Relaxed structures from a DFT study of Mo(cyclo[CCHCHCHCH]) adsorbed on Mo(321)

They can include metastable forms and reference structures, such as a clean host or a free molecule. Learned potentials proposed many of the starting structures, and made any amorphous part.

A slab (C5H4Mo67), relaxed in rev-vdW-DF2 with the first 30 atoms held:
76
Lattice="9.9571 0 0 -1.9914 11.1768 0 0 0 25" pbc="T T F"
Mo 0 0 6
Mo 7.966 1.863 6
Mo 5.974 3.726 6
Mo 3.983 5.588 6
Mo 1.991 7.451 6
Mo 0 9.314 6
Mo 2.987 0.532 6.841
Mo 0.996 2.395 6.841
Mo 8.961 4.258 6.841
Mo 6.97 6.121 6.841
Mo 4.978 7.983 6.841
Mo 2.987 9.846 6.841
Mo 5.974 1.065 7.683
Mo 3.983 2.927 7.683
Mo 1.991 4.79 7.683
Mo 0 6.653 7.683
Mo 7.966 8.516 7.683
Mo 5.974 10.379 7.683
Mo 8.961 1.597 8.525
Mo 6.97 3.46 8.525
Mo 4.978 5.322 8.525
Mo 2.987 7.185 8.525
Mo 0.996 9.048 8.525
Mo -0.996 10.911 8.525
Mo 3.983 0.266 9.366
Mo 1.991 2.129 9.366
Mo 0 3.992 9.366
Mo 7.966 5.854 9.366
Mo 5.974 7.717 9.366
Mo 3.983 9.58 9.366
Mo 6.99 0.785 10.207
Mo 4.998 2.65 10.201
Mo 2.986 4.529 10.191
Mo 1.01 6.384 10.215
Mo -0.971 8.251 10.222
Mo 6.993 10.106 10.214
Mo 0.043 1.304 11.071
Mo 8.005 3.171 11.068
Mo 6.02 5.032 11.062
Mo 4.008 6.896 11.069
Mo 2.033 8.751 11.074
Mo 0.043 10.621 11.069
Mo 3.014 1.837 11.908
Mo 1.014 3.732 11.885
Mo -0.954 5.58 11.885
Mo 7.023 7.42 11.906
Mo 5.018 9.266 11.915
Mo 3.032 11.155 11.897
Mo 3.997 4.215 12.675
Mo 7.999 0.512 12.752
Mo 6.052 2.343 12.792
Mo 2.038 6.129 12.825
Mo 0.007 8.008 12.765
Mo 7.975 9.844 12.775
Mo 1.004 1.094 13.499
Mo 8.988 2.929 13.493
Mo 6.939 4.749 13.526
Mo 0.958 10.371 13.496
Mo 4.955 6.59 13.579
Mo 2.957 8.6 13.581
Mo -0.146 5.324 14.227
Mo 7.947 7.167 14.236
Mo 5.987 9.027 14.213
Mo 3.978 10.891 14.241
Mo 4.014 1.58 14.256
Mo 2.053 3.519 14.285
C 2.983 6.891 14.883
Mo 4.776 3.995 14.976
C 1.96 5.763 15.164
H 1.06 6.234 15.684
C 4.099 6.613 15.781
C 2.678 4.785 16.074
H 4.759 7.393 16.174
C 3.916 5.383 16.524
H 2.097 4.154 16.767
H 4.351 5.199 17.51

A slab (C5H4Mo67), relaxed in rev-vdW-DF2 with the first 30 atoms held:
76
Lattice="9.9571 0 0 -1.9914 11.1768 0 0 0 25" pbc="T T F"
Mo 0 0 6
Mo 7.966 1.863 6
Mo 5.974 3.726 6
Mo 3.983 5.588 6
Mo 1.991 7.451 6
Mo 0 9.314 6
Mo 2.987 0.532 6.841
Mo 0.996 2.395 6.841
Mo 8.961 4.258 6.841
Mo 6.97 6.121 6.841
Mo 4.978 7.983 6.841
Mo 2.987 9.846 6.841
Mo 5.974 1.065 7.683
Mo 3.983 2.927 7.683
Mo 1.991 4.79 7.683
Mo 0 6.653 7.683
Mo 7.966 8.516 7.683
Mo 5.974 10.379 7.683
Mo 8.961 1.597 8.525
Mo 6.97 3.46 8.525
Mo 4.978 5.322 8.525
Mo 2.987 7.185 8.525
Mo 0.996 9.048 8.525
Mo -0.996 10.911 8.525
Mo 3.983 0.266 9.366
Mo 1.991 2.129 9.366
Mo 0 3.992 9.366
Mo 7.966 5.854 9.366
Mo 5.974 7.717 9.366
Mo 3.983 9.58 9.366
Mo 6.987 0.796 10.216
Mo 4.992 2.658 10.222
Mo 3.005 4.525 10.219
Mo 1.019 6.382 10.207
Mo -0.988 8.245 10.175
Mo 6.975 10.108 10.227
Mo 0.028 10.619 11.031
Mo 0.041 1.308 11.068
Mo 7.996 3.17 11.07
Mo 6.004 5.039 11.07
Mo 4.013 6.913 11.081
Mo 2.044 8.767 11.072
Mo 3.002 1.843 11.887
Mo 1.04 3.712 11.901
Mo -0.963 5.561 11.897
Mo 6.997 7.437 11.883
Mo 5.028 9.309 11.916
Mo 3.015 11.173 11.878
Mo -0.002 7.987 12.671
Mo 7.984 0.549 12.796
Mo 5.984 2.384 12.765
Mo 3.997 4.235 12.774
Mo 2.016 6.119 12.834
Mo 7.976 9.84 12.767
Mo 0.977 1.118 13.466
Mo 8.918 2.962 13.494
Mo 6.934 4.803 13.502
Mo 4.994 6.653 13.489
Mo 2.993 8.512 13.591
Mo 1.008 10.401 13.556
Mo 1.97 3.425 14.247
Mo 6.017 9.014 14.224
Mo 3.906 1.572 14.301
Mo -0.029 5.288 14.274
Mo 7.998 7.151 14.257
Mo 4.026 10.943 14.274
Mo 0.78 7.793 14.941
C 1.934 9.438 15.653
C 1.464 10.864 15.819
C 3.336 9.422 16.093
C 4.653 0.474 16.239
H 0.501 11.036 16.312
H 3.873 8.51 16.363
C 3.747 10.729 16.506
H 4.591 1.424 16.789
H 4.64 10.97 17.083

A slab (C5H4Mo67), relaxed in rev-vdW-DF2 with the first 30 atoms held:
76
Lattice="9.9571 0 0 -1.9914 11.1768 0 0 0 25" pbc="T T F"
Mo 0 0 6
Mo 7.966 1.863 6
Mo 5.974 3.726 6
Mo 3.983 5.588 6
Mo 1.991 7.451 6
Mo 0 9.314 6
Mo 2.987 0.532 6.841
Mo 0.996 2.395 6.841
Mo 8.961 4.258 6.841
Mo 6.97 6.121 6.841
Mo 4.978 7.983 6.841
Mo 2.987 9.846 6.841
Mo 5.974 1.065 7.683
Mo 3.983 2.927 7.683
Mo 1.991 4.79 7.683
Mo 0 6.653 7.683
Mo 7.966 8.516 7.683
Mo 5.974 10.379 7.683
Mo 8.961 1.597 8.525
Mo 6.97 3.46 8.525
Mo 4.978 5.322 8.525
Mo 2.987 7.185 8.525
Mo 0.996 9.048 8.525
Mo -0.996 10.911 8.525
Mo 3.983 0.266 9.366
Mo 1.991 2.129 9.366
Mo 0 3.992 9.366
Mo 7.966 5.854 9.366
Mo 5.974 7.717 9.366
Mo 3.983 9.58 9.366
Mo 6.988 0.802 10.206
Mo 4.993 2.66 10.227
Mo 3.007 4.523 10.221
Mo 1.011 6.377 10.222
Mo -0.972 8.229 10.201
Mo 6.988 10.113 10.209
Mo 0.03 1.309 11.068
Mo 8.005 3.178 11.071
Mo 6.014 5.028 11.066
Mo 4.016 6.895 11.071
Mo 2.033 8.753 11.06
Mo 0.042 10.63 11.059
Mo 3.019 1.856 11.902
Mo 1.029 3.701 11.923
Mo 6.977 7.438 11.868
Mo 4.988 9.315 11.855
Mo 3.022 11.166 11.9
Mo -0.988 5.591 11.95
Mo 8.026 9.765 12.696
Mo 7.981 0.543 12.788
Mo 5.985 2.411 12.762
Mo 3.985 4.281 12.781
Mo 1.996 6.105 12.783
Mo 0.036 7.981 12.75
Mo 0.946 1.017 13.548
Mo 8.933 2.949 13.537
Mo 6.941 4.797 13.487
Mo 4.981 6.661 13.465
Mo 3.004 8.545 13.481
Mo 1.008 10.39 13.467
Mo 3.928 1.583 14.209
Mo 1.956 3.424 14.248
Mo 3.976 10.934 14.25
Mo -0.019 5.289 14.251
Mo 5.981 9.078 14.251
Mo 7.935 7.241 14.433
Mo 7.076 11.16 15.014
H -0.071 9.196 15.75
C 7.634 9.092 15.937
C -0.952 8.596 15.974
C 6.85 7.961 16.428
C -0.91 7.251 16.476
H 5.775 7.973 16.633
H -0.007 6.696 16.745
C 7.698 6.847 16.732
H 7.376 5.898 17.153

A slab (C5H4Mo67), relaxed in rev-vdW-DF2 with the first 30 atoms held:
76
Lattice="9.9571 0 0 -1.9914 11.1768 0 0 0 25" pbc="T T F"
Mo 0 0 6
Mo 7.966 1.863 6
Mo 5.974 3.726 6
Mo 3.983 5.588 6
Mo 1.991 7.451 6
Mo 0 9.314 6
Mo 2.987 0.532 6.841
Mo 0.996 2.395 6.841
Mo 8.961 4.258 6.841
Mo 6.97 6.121 6.841
Mo 4.978 7.983 6.841
Mo 2.987 9.846 6.841
Mo 5.974 1.065 7.683
Mo 3.983 2.927 7.683
Mo 1.991 4.79 7.683
Mo 0 6.653 7.683
Mo 7.966 8.516 7.683
Mo 5.974 10.379 7.683
Mo 8.961 1.597 8.525
Mo 6.97 3.46 8.525
Mo 4.978 5.322 8.525
Mo 2.987 7.185 8.525
Mo 0.996 9.048 8.525
Mo -0.996 10.911 8.525
Mo 3.983 0.266 9.366
Mo 1.991 2.129 9.366
Mo 0 3.992 9.366
Mo 7.966 5.854 9.366
Mo 5.974 7.717 9.366
Mo 3.983 9.58 9.366
Mo 6.994 0.796 10.216
Mo 5.001 2.655 10.21
Mo 3.007 4.518 10.214
Mo 1.005 6.377 10.177
Mo -0.984 8.246 10.237
Mo 6.989 10.115 10.219
Mo 2.011 8.762 11.04
Mo 0.049 1.306 11.078
Mo 8.006 3.166 11.073
Mo 6.011 5.034 11.073
Mo 4.014 6.91 11.064
Mo 0.035 10.631 11.057
Mo 3.027 1.839 11.911
Mo 1.041 3.707 11.902
Mo -0.963 5.56 11.892
Mo 7.011 7.433 11.897
Mo 5.037 9.301 11.917
Mo 3.006 11.158 11.879
Mo 1.988 6.141 12.72
Mo -0.013 7.974 12.725
Mo 8.017 0.522 12.787
Mo 5.999 2.358 12.771
Mo 4.024 4.204 12.803
Mo 8 9.852 12.792
Mo 0.983 1.089 13.491
Mo 8.942 2.965 13.518
Mo 6.975 4.772 13.499
Mo 4.945 6.606 13.531
Mo 1.033 10.403 13.528
Mo 2.947 8.54 13.581
Mo 7.938 7.136 14.195
Mo 5.954 8.999 14.24
Mo 3.942 1.595 14.27
Mo 2.001 3.461 14.265
Mo 0.022 5.282 14.259
Mo 3.979 10.926 14.273
Mo 2.891 6.126 14.979
C 1.61 9.143 15.565
C 2.722 8.174 15.711
H 0.573 8.823 15.702
C 3.883 9.034 16.004
C 2.068 10.507 15.96
C 3.469 10.382 16.34
H 4.834 8.606 16.377
H 3.392 0.033 16.475
H 3.988 11.036 17.045

A slab (C5H4Mo67), relaxed in rev-vdW-DF2 with the first 30 atoms held:
76
Lattice="9.9571 0 0 -1.9914 11.1768 0 0 0 25" pbc="T T F"
Mo 0 0 6
Mo 7.966 1.863 6
Mo 5.974 3.726 6
Mo 3.983 5.588 6
Mo 1.991 7.451 6
Mo 0 9.314 6
Mo 2.987 0.532 6.841
Mo 0.996 2.395 6.841
Mo 8.961 4.258 6.841
Mo 6.97 6.121 6.841
Mo 4.978 7.983 6.841
Mo 2.987 9.846 6.841
Mo 5.974 1.065 7.683
Mo 3.983 2.927 7.683
Mo 1.991 4.79 7.683
Mo 0 6.653 7.683
Mo 7.966 8.516 7.683
Mo 5.974 10.379 7.683
Mo 8.961 1.597 8.525
Mo 6.97 3.46 8.525
Mo 4.978 5.322 8.525
Mo 2.987 7.185 8.525
Mo 0.996 9.048 8.525
Mo -0.996 10.911 8.525
Mo 3.983 0.266 9.366
Mo 1.991 2.129 9.366
Mo 0 3.992 9.366
Mo 7.966 5.854 9.366
Mo 5.974 7.717 9.366
Mo 3.983 9.58 9.366
Mo 6.989 0.795 10.218
Mo 5.002 2.659 10.214
Mo 3.01 4.513 10.204
Mo 1.015 6.379 10.21
Mo -0.988 8.239 10.2
Mo 6.981 10.108 10.226
Mo 2.021 8.758 11.027
Mo 0.035 1.307 11.065
Mo 8.001 3.172 11.073
Mo 6.003 5.051 11.084
Mo 4.022 6.903 11.071
Mo 0.04 10.619 11.066
Mo 3.026 1.833 11.903
Mo 1.025 3.693 11.91
Mo -0.952 5.579 11.904
Mo 7.008 7.449 11.9
Mo 5.019 9.294 11.882
Mo 3.019 11.151 11.9
Mo 2.048 6.066 12.728
Mo -0.003 7.989 12.748
Mo 7.973 0.522 12.786
Mo 5.994 2.378 12.772
Mo 4.001 4.233 12.767
Mo 7.979 9.851 12.772
Mo 0.961 1.08 13.487
Mo 8.912 2.93 13.491
Mo 6.971 4.809 13.492
Mo 2.971 8.513 13.509
Mo 0.958 10.382 13.518
Mo 4.989 6.624 13.611
Mo 3.955 1.559 14.233
Mo 1.956 3.412 14.232
Mo 3.911 10.954 14.244
Mo 0.075 5.384 14.279
Mo 7.975 7.18 14.256
Mo 5.973 9.003 14.268
Mo 1.089 7.596 15.001
C 3.158 7.739 15.644
C 4.172 6.702 15.828
C 3.876 9.008 15.883
H 3.946 5.643 15.966
C 5.415 7.306 16.232
H 3.331 9.919 16.219
C 5.225 8.723 16.361
H 6.257 6.755 16.658
H 5.831 9.382 16.987
